Relaxed structures from a DFT study of these cases:
- N on O's site with added F near the interface of amorphous Al2O3 on amorphous InGaZnO4
- N on O's site near the interface of amorphous Al2O3 on amorphous InGaZnO4

They can include metastable forms and reference structures, such as a clean host or a free molecule. Learned potentials proposed many of the starting structures, and made any amorphous part.

A periodic cell (Al52Ga20In20NO157Zn20, net moment 1 μB), relaxed in r2SCAN:
270
Lattice="11 0 0 0 11 0 0 0 25.6374" pbc="T T T"
O 7.487 9.509 0.225
O 0.256 9.908 0.249
Ga 8.302 3.736 0.287
In 2.515 3.918 0.512
Zn 3.519 0.489 0.695
O 5.613 7.172 0.654
Zn 7.003 0.323 0.862
O 8.975 5.342 0.988
In 9.347 9.11 0.988
Ga 5.725 5.272 1.073
O 5.802 3.217 1.207
In 10.935 6.149 1.166
In 3.536 7.491 1.153
O 1.369 7.723 1.164
O 3.847 5.288 1.503
O 2.921 2.121 1.591
O 9.035 2.655 1.617
O 0.326 0.957 1.736
Zn 10.948 2.904 1.666
O 3.306 9.787 1.705
Zn 1.39 9.632 1.886
O 0.914 4.5 2.131
O 8.64 10.671 2.359
O 5.857 0.461 2.549
O 9.464 7.639 2.505
Ga 5.63 2.302 2.759
O 6.404 5.585 2.824
Zn 8.391 5.859 2.828
Ga 10.222 0.323 3.038
O 4.112 7.497 3.219
Ga 2.623 2.026 3.395
Zn 8.781 2.913 3.507
Zn 4.258 4.874 3.484
O 0.262 9.756 3.51
In 4.163 9.809 3.62
O 0.721 6.715 3.679
O 4.22 2.919 3.785
O 9.586 4.632 3.915
O 6.969 2.593 3.989
Ga 0.733 4.831 4.038
Ga 10.475 8.048 4.016
O 1.202 2.906 4.146
In 7.282 10.857 4.13
O 2.844 0.408 4.258
Zn 2.504 7.141 4.281
In 6 7.121 4.33
O 5.978 9.242 4.368
O 9.804 1.404 4.452
O 2.671 5.217 4.684
O 7.986 6.781 5.014
Zn 1.476 10.23 5.044
O 2.827 8.836 5.159
O 8.736 9.902 5.337
O 5.316 4.51 5.404
Ga 6.217 2.766 5.739
Zn 0.368 2.768 5.823
O 10.6 8.094 5.84
O 6.835 0.932 5.929
In 8.938 5.004 5.912
O 0.195 4.873 5.967
In 3.309 4.049 6.284
O 5.165 6.945 6.251
In 9.633 0.456 6.389
In 8.58 8.168 6.579
O 4.515 2.313 6.683
O 0.708 10.773 6.722
N 7.361 3.918 6.881
Zn 0.314 6.574 6.872
In 3.852 8.305 6.937
Zn 3.032 0.995 6.998
O 9.982 2.482 7.127
O 1.855 2.665 7.125
Zn 5.887 5.373 7.184
O 4.231 10.385 7.276
O 9.333 6.356 7.57
O 1.74 7.713 7.643
In 6.415 10.868 7.665
O 7.085 8.861 7.818
Ga 0.82 9.36 7.913
O 8.497 0.404 8.151
O 4.233 4.555 8.16
In 8.156 2.563 8.435
Ga 4.539 2.684 8.644
O 10.185 9.114 8.741
O 6.191 1.846 8.757
In 0.343 3.074 8.769
O 4.297 8.294 9.037
O 3.428 1.14 9.091
Zn 8.407 5.577 9.133
O 6.311 5.96 9.102
Ga 3.964 10.205 9.218
O 2.04 9.782 9.314
O 9.379 3.899 9.544
O 0.055 1.209 9.65
Zn 2.287 7.644 9.612
In 6.405 8.143 9.656
O 5.768 10.363 9.816
O 1.729 3.944 10.001
In 9.487 10.943 9.988
Zn 1.769 0.551 10.106
Ga 4.781 5.267 10.078
Ga 10.044 7.952 10.226
O 8.353 7.175 10.328
O 4.591 3.411 10.435
O 0.546 6.96 10.426
Zn 6.257 1.191 10.62
O 8.183 1.5 10.574
O 3.315 6.386 10.641
Ga 2.92 3.066 11.214
O 9.838 9.421 11.382
In 1.217 5.347 11.622
O 2.258 1.44 11.709
In 9.245 2.843 11.721
O 5.535 5.915 11.821
O 3.426 9.333 11.77
Ga 4.299 7.471 11.891
Zn 7.588 6.296 12.018
O 5.951 8.477 11.965
O 5.276 1.187 12.238
O 0.01 3.668 12.248
O 8.2 4.544 12.395
Zn 5.032 10.298 12.392
O 2.847 4.297 12.554
O 10.159 1.07 12.788
Ga 0.986 1.269 13.022
Ga 9.85 8.975 13.172
Zn 4.44 4.942 13.322
O 8.362 7.76 13.269
Ga 2.343 9.087 13.28
O 3.354 7.322 13.445
O 0.598 8.275 13.441
O 0.549 5.627 13.647
Ga 5.955 2.042 13.678
O 7.809 2.179 13.755
Ga 6.738 8.441 13.78
O 1.603 10.742 13.857
O 5.91 3.86 13.961
Al 7.797 4.052 14.042
Al 0.096 3.986 14.059
O 6.282 10.188 14.067
O 1.034 2.507 14.336
Al 0.665 6.986 14.674
O 9.541 9.939 14.681
In 9.339 1.07 14.794
O 9.472 3.773 14.842
O 7.512 5.573 15.026
O 3.17 9.215 15.061
O 5.77 7.598 15.214
O 4.174 5.682 15.315
Al 3.706 7.492 15.286
O 5.343 1.452 15.362
Al 2 10.434 15.596
O 2.035 6.769 15.709
O 10.256 7.244 15.679
Al 6.209 10.929 15.667
O 3.107 3.392 15.839
Al 5.866 5.671 15.806
Al 1.449 2.513 16.082
O 0.703 4.263 16.08
Al 2.503 5.045 16.069
Al 8.678 6.494 16.051
O 7.841 0.323 16.225
Al 9.876 8.981 16.175
O 2.286 0.981 16.301
Al 4.627 2.749 16.411
O 8.206 8.237 16.368
O 0.557 9.653 16.354
O 10.573 1.866 16.487
Al 9.855 3.569 16.666
O 5.785 4.082 16.75
O 5.563 9.746 16.793
Al 6.534 8.204 16.929
O 8.954 5.137 17.192
O 8.106 2.803 17.254
O 3.995 7.659 17.293
O 6.667 6.372 17.361
Al 7.306 4.317 17.62
O 2.792 10.167 17.72
Al 7.914 1.148 17.783
O 2.549 5.213 17.847
O 4.331 1.929 17.93
Al 4.24 9.298 17.863
Al 2.673 1.047 18.142
O 1.575 2.571 18.058
Al 1.057 9.588 18.059
Al 2.765 6.875 18.334
O 10.351 3.509 18.497
O 10.185 9.09 18.46
Al 10.91 1.778 18.621
Al 1.182 4.3 18.629
O 1.398 7.95 18.562
O 6.506 0.526 18.663
O 6.749 8.487 18.716
O 0.893 0.192 18.824
O 9.344 0.798 18.752
O 0.142 5.744 18.886
Al 7.214 6.771 19.147
Al 9.478 5.043 19.203
Al 10.715 7.434 19.25
O 7.475 4.739 19.332
O 8.959 6.834 19.314
Al 5.138 1.511 19.48
Al 9.492 10.276 19.631
O 4.573 9.339 19.655
Al 6.399 9.957 19.802
O 3.361 0.897 19.897
O 3.47 6.736 19.956
O 1.89 4.233 20.342
O 0.459 1.906 20.439
O 5.96 6.385 20.36
O 5.986 2.803 20.475
O 8.014 10.15 20.515
Al 0.985 0.192 20.71
Al 6.155 4.622 20.798
Al 4.852 7.759 20.765
O 5.584 0.347 20.894
O 9.764 4.709 20.937
O 2.092 9.763 20.86
O 0.112 7.486 20.985
Al 3.78 10.485 20.962
Al 2.951 5.468 21.065
O 10.467 10.329 21.059
Al 1.297 2.994 21.477
O 6.211 8.771 21.48
O 4.376 4.569 21.658
Al 6.577 1.658 21.844
Al 0.046 5.788 21.806
Al 1.671 8.171 21.77
O 3.611 8.222 22.03
O 1.816 6.276 22.152
Al 7.594 9.617 22.151
O 8.246 2.329 22.252
O 7.188 4.848 22.314
Al 8.872 4.178 22.388
O 0.991 0.467 22.529
O 2.681 2.457 22.526
O 0.421 3.972 22.629
O 3.88 10.94 22.781
Al 10.613 10.229 22.861
O 6.99 0.1 23.037
Al 4.131 3.374 22.951
O 9.063 9.068 22.999
O 9.774 5.941 23.085
O 5.583 2.376 23.168
Al 2.46 0.842 23.314
O 0.781 8.857 23.279
O 5.019 6.423 23.621
Al 6.577 5.752 23.721
Al 4.123 7.885 23.662
Al 9.26 7.45 23.774
Al 5.353 10.829 23.796
Al 8.671 1.694 23.873
O 9.983 0.516 24.184
O 9.305 3.526 24.191
O 7.561 7.168 24.23
Al 0.091 3.939 24.327
O 5.32 9.114 24.262
O 4.043 3.497 24.723
O 2.819 8.013 24.815
O 2.123 0.495 24.969
Al 1.036 8.394 25.021
Al 5.682 2.615 25.077
O 6.682 4.602 25.11
O 7.486 1.956 25.196
O 1.005 5.161 25.188
O 10.266 7.666 25.224
Al 6.506 8.22 25.222
O 5.187 0.787 25.303
O 0.56 2.576 25.345
Al 0.419 0.746 25.505

A periodic cell (Al52Ga20In20NO157Zn20, charge +1), relaxed in r2SCAN:
270
Lattice="11 0 0 0 11 0 0 0 25.6374" pbc="T T T"
O 7.562 9.464 0.237
Ga 8.326 3.716 0.324
O 0.313 9.898 0.266
In 2.559 3.896 0.49
Zn 6.937 0.238 0.684
Zn 3.577 0.505 0.711
O 5.704 7.157 0.68
Ga 5.794 5.28 1.034
In 9.415 9.087 1.036
O 8.953 5.319 1.104
In 3.583 7.478 1.107
O 5.898 3.204 1.18
In 10.942 6.129 1.188
O 1.405 7.684 1.161
O 3.909 5.265 1.447
O 9.095 2.651 1.644
O 3.364 9.764 1.622
O 3.107 2.189 1.663
Zn 10.993 2.883 1.656
O 0.432 0.963 1.756
Zn 1.478 9.6 1.875
O 0.939 4.462 2.198
O 5.818 0.293 2.362
O 9.615 7.56 2.533
O 8.819 10.586 2.456
Ga 5.869 2.127 2.609
O 6.367 5.459 2.891
Zn 8.453 5.816 2.961
Ga 10.383 0.289 3.091
O 4.235 7.566 3.124
Zn 4.463 4.755 3.347
Ga 2.858 2.012 3.455
O 0.412 9.719 3.538
In 4.312 9.802 3.504
Zn 8.873 2.867 3.558
O 0.945 6.71 3.744
O 7.213 2.022 3.861
O 4.617 2.779 3.878
Ga 1.127 4.86 4.036
Ga 10.658 8.003 4.004
O 9.574 4.559 4.148
In 7.369 10.835 4.091
O 2.976 0.347 4.155
Zn 2.752 7.134 4.297
In 6.028 7.134 4.304
O 6.109 9.203 4.302
O 1.635 2.996 4.382
O 10.132 1.429 4.513
O 3.062 5.206 4.582
O 7.995 6.812 4.99
Zn 1.647 10.219 5.043
O 2.98 8.836 5.14
Ga 5.607 2.29 5.5
O 8.751 10.041 5.482
Zn 0.22 2.787 5.702
O 6.321 0.658 5.818
O 6.398 3.927 5.766
O 10.596 8.085 5.817
O 0.744 4.903 5.986
In 8.766 5.037 5.984
O 5.047 6.8 6.149
In 2.778 4.08 6.389
In 9.767 0.504 6.503
O 4.062 2.319 6.586
In 8.61 8.229 6.598
O 0.84 10.755 6.734
Zn 0.328 6.584 6.836
O 9.756 2.625 7.015
In 3.894 8.296 6.954
N 7.148 4.231 7.056
Zn 2.705 0.929 7.171
O 1.504 2.558 7.245
Zn 5.668 5.513 7.448
O 4.083 10.375 7.375
O 9.387 6.345 7.564
O 1.759 7.72 7.638
In 6.299 10.8 7.678
O 7.002 8.784 7.813
Ga 0.828 9.334 7.944
O 4.021 4.547 8.009
O 8.367 0.446 8.095
In 7.968 2.609 8.34
Ga 4.368 2.739 8.544
O 6.006 1.855 8.611
O 10.122 9.117 8.647
In 0.147 3.114 8.796
O 3.314 1.185 9.15
O 4.25 8.281 9.066
Zn 8.388 5.634 9.172
O 6.184 6.001 9.341
Ga 3.862 10.196 9.292
O 1.956 9.776 9.396
O 10.905 1.161 9.495
O 9.218 3.904 9.504
Zn 2.287 7.581 9.598
In 6.344 8.175 9.728
O 5.695 10.39 9.826
O 1.622 3.941 9.991
In 9.312 10.985 9.976
Zn 1.605 0.572 10.089
Ga 10.029 7.991 10.18
O 8.336 7.216 10.324
O 4.523 3.432 10.37
Ga 4.795 5.276 10.398
O 0.509 6.966 10.385
Zn 6.08 1.293 10.541
O 8.025 1.557 10.531
O 3.288 6.402 10.734
Ga 2.841 3.043 11.161
O 9.8 9.465 11.323
In 1.168 5.346 11.607
O 2.136 1.443 11.68
In 9.105 2.84 11.753
O 3.407 9.377 11.799
Ga 4.245 7.519 11.979
O 5.915 8.5 11.976
O 5.469 5.947 12.055
Zn 7.572 6.35 12.066
O 5.201 1.239 12.225
O 10.877 3.714 12.222
O 8.092 4.57 12.392
Zn 5.008 10.347 12.41
O 2.819 4.273 12.504
O 10.09 1.084 12.758
Ga 0.914 1.281 13.031
Ga 9.817 9.023 13.125
O 8.326 7.818 13.251
Ga 2.294 9.139 13.299
O 0.549 8.304 13.405
Zn 4.319 4.91 13.453
O 3.254 7.375 13.491
O 0.557 5.634 13.635
Ga 5.907 2.055 13.677
O 7.768 2.207 13.719
Ga 6.706 8.48 13.803
O 1.536 10.774 13.885
O 5.852 3.858 14.015
Al 0.023 4.012 14.028
Al 7.725 4.088 14.054
O 6.246 10.23 14.07
O 0.98 2.551 14.311
Al 0.638 7.011 14.642
O 9.504 9.981 14.635
In 9.294 1.108 14.793
O 9.415 3.811 14.834
O 7.465 5.619 15.024
O 3.131 9.267 15.081
O 5.737 7.642 15.227
O 4.128 5.73 15.34
Al 3.645 7.54 15.32
O 5.308 1.48 15.37
O 10.212 7.269 15.623
Al 1.959 10.47 15.629
O 1.975 6.805 15.727
Al 6.175 10.965 15.68
O 3.07 3.436 15.821
Al 5.829 5.728 15.83
Al 8.645 6.523 16.05
Al 1.403 2.548 16.066
O 0.657 4.292 16.087
Al 2.441 5.08 16.083
Al 9.844 9.007 16.102
O 7.816 0.35 16.221
O 2.252 1.028 16.298
Al 4.596 2.796 16.408
O 8.187 8.279 16.36
O 0.499 9.685 16.367
O 10.537 1.898 16.46
Al 9.83 3.602 16.664
O 5.752 4.133 16.769
O 5.536 9.779 16.806
Al 6.52 8.25 16.944
O 8.08 2.83 17.242
O 8.931 5.169 17.187
O 3.959 7.693 17.293
O 6.656 6.42 17.368
Al 7.287 4.344 17.621
O 2.748 10.2 17.705
Al 7.903 1.177 17.782
O 4.307 1.968 17.927
O 2.524 5.238 17.854
Al 4.199 9.334 17.861
Al 2.647 1.085 18.139
O 1.543 2.601 18.062
Al 1.007 9.61 18.077
Al 2.741 6.899 18.341
O 10.323 3.534 18.501
O 10.186 9.116 18.531
Al 1.161 4.326 18.641
O 1.385 7.977 18.575
O 6.492 0.556 18.656
Al 10.894 1.811 18.652
O 6.749 8.524 18.725
O 0.874 0.222 18.841
O 9.329 0.833 18.761
O 0.128 5.77 18.897
Al 9.466 5.067 19.215
Al 7.212 6.808 19.153
O 7.474 4.764 19.332
O 8.951 6.856 19.337
Al 10.704 7.461 19.276
Al 5.128 1.542 19.473
O 4.561 9.366 19.649
Al 9.491 10.317 19.655
Al 6.392 9.993 19.8
O 3.348 0.922 19.891
O 3.47 6.756 19.951
O 1.89 4.254 20.348
O 5.963 6.409 20.364
O 0.455 1.93 20.461
O 6.003 2.821 20.466
O 8.006 10.188 20.52
Al 0.985 0.213 20.727
Al 6.171 4.641 20.787
Al 4.853 7.783 20.751
O 5.577 0.375 20.889
O 9.783 4.722 20.945
O 2.09 9.777 20.868
Al 3.772 10.511 20.947
O 0.117 7.497 21.009
Al 2.962 5.487 21.061
O 10.459 10.371 21.09
Al 1.316 3.011 21.484
O 6.206 8.796 21.482
O 4.392 4.592 21.65
Al 6.607 1.671 21.828
Al 0.065 5.796 21.81
Al 1.681 8.181 21.779
O 3.621 8.22 22.032
Al 7.609 9.622 22.144
O 1.83 6.282 22.162
O 8.283 2.338 22.264
O 7.214 4.856 22.3
Al 8.899 4.187 22.392
O 2.707 2.47 22.524
O 1.012 0.478 22.55
O 0.439 3.974 22.646
O 3.881 10.936 22.767
Al 4.158 3.389 22.932
Al 10.63 10.239 22.88
O 6.998 0.102 23.025
O 9.077 9.078 23.005
O 5.625 2.413 23.143
O 9.803 5.937 23.104
Al 2.486 0.859 23.322
O 0.792 8.859 23.295
Al 6.61 5.753 23.703
O 5.048 6.421 23.66
Al 4.152 7.882 23.653
Al 5.359 10.809 23.749
Al 9.294 7.46 23.772
Al 8.723 1.706 23.88
O 10.022 0.521 24.215
O 9.336 3.528 24.227
O 7.596 7.159 24.212
Al 0.117 3.937 24.34
O 5.352 9.108 24.276
O 4.082 3.494 24.71
O 2.842 7.995 24.799
O 2.179 0.533 24.989
Al 5.73 2.623 25.027
Al 1.061 8.376 25.028
O 6.729 4.596 25.09
O 5.207 0.799 25.237
O 7.523 1.937 25.192
O 1.016 5.147 25.236
O 10.284 7.655 25.241
Al 6.556 8.203 25.212
O 0.621 2.579 25.362
Al 0.471 0.734 25.521

A periodic cell (Al52Ga20In20NO157Zn20, charge +1), relaxed in r2SCAN:
270
Lattice="11 0 0 0 11 0 0 0 25.6374" pbc="T T T"
O 7.55 9.48 0.24
Ga 8.308 3.728 0.323
O 0.313 9.907 0.269
In 2.54 3.894 0.465
Zn 6.958 0.274 0.67
Zn 3.581 0.523 0.72
O 5.702 7.168 0.705
Ga 5.782 5.282 1.021
In 9.403 9.096 1.03
O 5.906 3.23 1.149
In 3.566 7.48 1.104
O 8.93 5.312 1.16
In 10.923 6.136 1.206
O 1.387 7.692 1.177
O 3.885 5.272 1.402
O 9.082 2.63 1.626
Zn 10.985 2.899 1.646
O 3.361 9.781 1.628
O 3.145 2.219 1.676
O 0.441 0.982 1.756
Zn 1.472 9.601 1.887
O 0.922 4.475 2.196
O 5.866 0.373 2.36
O 8.816 10.631 2.426
Ga 5.829 2.199 2.601
O 9.58 7.591 2.551
O 6.308 5.42 2.89
Zn 8.45 5.82 3.022
Ga 10.393 0.285 3.075
O 4.135 7.532 3.134
Zn 4.327 4.806 3.303
Ga 2.86 2.054 3.468
Zn 8.891 2.855 3.522
In 4.258 9.789 3.525
O 0.415 9.737 3.563
O 0.874 6.697 3.786
O 7.156 2.17 3.922
O 4.614 2.85 3.899
Ga 10.633 8.037 4.017
In 7.32 10.821 4.011
O 2.981 0.382 4.148
O 9.674 4.516 4.133
Ga 0.978 4.829 4.068
O 6.116 9.151 4.089
In 5.984 7.112 4.219
O 1.558 2.974 4.342
Zn 2.672 7.14 4.341
O 10.08 1.399 4.52
O 2.982 5.21 4.601
O 7.907 6.598 4.988
O 2.928 8.885 5.138
Zn 1.659 10.349 5.113
Ga 5.784 2.332 5.423
O 8.633 9.939 5.401
O 6.189 0.567 5.708
Zn 0.281 2.632 5.741
O 10.475 8.017 5.824
In 8.809 4.797 6.008
O 6.96 3.682 6.127
O 0.697 4.852 6.05
O 5.037 6.995 6.097
In 9.664 0.405 6.406
In 2.738 4.175 6.458
In 8.49 8.097 6.518
O 4.31 2.603 6.62
O 0.631 10.681 6.692
Zn 0.258 6.552 6.839
O 9.691 2.778 6.972
In 3.778 8.384 6.982
O 1.601 2.471 7.223
Zn 3.085 1.205 7.5
Zn 5.626 5.897 7.507
O 9.274 6.182 7.5
O 4.04 10.461 7.491
N 6.786 4.213 7.567
O 1.691 7.718 7.598
In 6.258 10.76 7.626
O 6.966 8.739 7.789
O 3.941 4.908 7.947
Ga 0.738 9.323 7.935
O 8.376 0.399 8.022
Ga 5.074 3.35 8.233
O 6.059 1.725 8.533
In 8.04 2.506 8.485
O 10.051 9.024 8.663
In 0.181 3.053 8.783
Zn 8.292 5.521 9.137
O 4.2 8.291 9.065
O 6.092 6.065 9.44
O 1.859 9.689 9.409
O 3.323 1.086 9.496
O 10.862 1.1 9.457
Ga 3.822 10.166 9.465
O 9.282 3.835 9.575
Zn 2.234 7.568 9.576
In 6.34 8.189 9.754
O 5.733 10.327 9.847
O 1.749 3.803 9.863
In 9.294 10.859 9.908
O 4.763 3.452 10.107
Zn 1.489 0.426 10.202
Ga 10.032 7.871 10.181
O 0.504 6.826 10.332
O 8.33 7.125 10.299
Zn 6.016 1.279 10.461
O 8.03 1.452 10.53
Ga 4.723 5.257 10.541
Ga 3.058 2.733 10.811
O 3.248 6.449 10.78
O 9.816 9.387 11.3
In 1.379 5.195 11.493
O 2.069 1.423 11.696
In 9.12 2.801 11.713
O 3.427 9.437 11.767
Zn 7.555 6.301 12.039
Ga 4.247 7.541 12.01
O 5.913 8.508 11.998
O 10.88 3.772 12.103
O 3.157 4.116 12.122
O 5.455 5.969 12.133
O 5.221 1.265 12.199
O 8.08 4.516 12.366
Zn 5.068 10.364 12.401
O 10.129 1.151 12.801
Ga 0.954 1.324 13.1
Ga 9.832 8.944 13.091
O 8.324 7.768 13.226
O 0.587 8.276 13.347
Ga 2.31 9.193 13.298
Zn 4.305 4.804 13.472
O 3.24 7.441 13.503
O 0.868 5.528 13.617
Ga 5.943 2.037 13.674
O 7.807 2.208 13.769
Ga 6.723 8.464 13.799
Al 0.007 4.028 13.856
O 1.512 10.782 13.936
O 5.876 3.828 14.019
Al 7.744 4.082 14.049
O 6.287 10.23 14.065
O 1.034 2.679 14.305
Al 0.74 6.965 14.554
O 9.512 9.932 14.578
In 9.303 1.052 14.794
O 9.488 3.958 14.797
O 7.454 5.609 15.01
O 3.158 9.3 15.087
O 5.761 7.651 15.232
O 4.139 5.737 15.295
Al 3.661 7.564 15.327
O 5.322 1.465 15.365
O 10.253 7.215 15.473
O 1.995 6.822 15.746
Al 1.971 10.463 15.679
Al 6.195 10.956 15.681
O 3.085 3.449 15.818
Al 5.832 5.739 15.835
Al 8.708 6.469 15.969
Al 9.884 8.944 16.012
Al 1.396 2.572 16.082
Al 2.475 5.099 16.107
O 7.841 0.312 16.228
O 2.24 1.046 16.298
O 10.532 1.92 16.359
Al 4.607 2.79 16.402
O 0.709 4.302 16.364
O 8.254 8.211 16.352
O 0.488 9.664 16.382
Al 9.856 3.613 16.654
O 5.753 4.134 16.761
O 5.567 9.768 16.806
Al 6.574 8.241 16.945
O 8.084 2.826 17.192
O 8.933 5.17 17.172
O 3.97 7.704 17.281
O 6.631 6.42 17.381
Al 7.295 4.341 17.605
O 2.742 10.198 17.68
Al 7.929 1.179 17.772
Al 4.211 9.344 17.846
O 4.31 1.958 17.919
O 2.609 5.254 17.873
Al 2.644 1.083 18.147
O 1.534 2.568 18.101
Al 0.989 9.6 18.104
Al 2.768 6.916 18.349
O 10.288 3.506 18.514
Al 1.145 4.35 18.499
O 6.511 0.566 18.648
O 1.4 7.972 18.587
O 10.208 9.105 18.595
Al 10.91 1.823 18.747
O 6.798 8.534 18.721
O 9.351 0.835 18.761
O 0.882 0.214 18.873
O 0.113 5.772 18.852
Al 7.223 6.806 19.148
Al 9.47 5.055 19.223
O 7.479 4.746 19.321
Al 10.706 7.45 19.29
O 8.954 6.839 19.366
Al 5.136 1.538 19.465
O 4.578 9.366 19.634
Al 9.501 10.321 19.673
Al 6.409 9.997 19.79
O 3.362 0.909 19.886
O 3.484 6.78 19.961
O 1.863 4.282 20.304
O 5.974 6.411 20.358
O 0.454 1.915 20.516
O 6.004 2.818 20.461
O 8.011 10.212 20.532
Al 0.993 0.196 20.759
Al 6.172 4.639 20.771
Al 4.865 7.784 20.755
O 5.586 0.371 20.883
O 2.1 9.767 20.876
Al 3.785 10.503 20.948
O 9.797 4.713 20.952
Al 2.957 5.485 21.028
O 0.132 7.476 21.018
O 10.458 10.374 21.115
Al 1.331 3.048 21.46
O 6.218 8.795 21.481
O 4.389 4.595 21.628
Al 6.608 1.67 21.823
Al 0.084 5.785 21.82
Al 1.693 8.169 21.784
O 3.637 8.238 22.038
Al 7.612 9.629 22.148
O 1.857 6.281 22.166
O 8.282 2.344 22.262
O 7.21 4.864 22.29
Al 8.889 4.194 22.387
O 2.708 2.47 22.501
O 1.025 0.443 22.583
O 0.471 3.995 22.65
O 3.89 10.946 22.769
Al 4.156 3.396 22.912
Al 10.633 10.23 22.898
O 6.996 0.105 23.032
O 9.075 9.082 23.018
O 5.624 2.422 23.132
O 9.807 5.936 23.11
Al 2.497 0.87 23.325
O 0.783 8.836 23.304
Al 6.609 5.765 23.691
O 5.042 6.422 23.673
Al 4.146 7.884 23.659
Al 9.294 7.461 23.773
Al 5.36 10.808 23.756
Al 8.727 1.717 23.876
O 10.022 0.531 24.226
O 9.336 3.538 24.226
O 7.593 7.169 24.217
Al 0.111 3.96 24.335
O 5.344 9.109 24.287
O 4.073 3.494 24.692
O 2.834 7.997 24.807
O 2.19 0.561 25
Al 5.723 2.628 25.005
Al 1.051 8.371 25.038
O 6.737 4.615 25.077
O 5.206 0.808 25.237
O 7.519 1.953 25.178
O 0.996 5.171 25.241
Al 6.549 8.208 25.224
O 10.269 7.656 25.256
O 0.626 2.599 25.359
Al 0.476 0.745 25.517
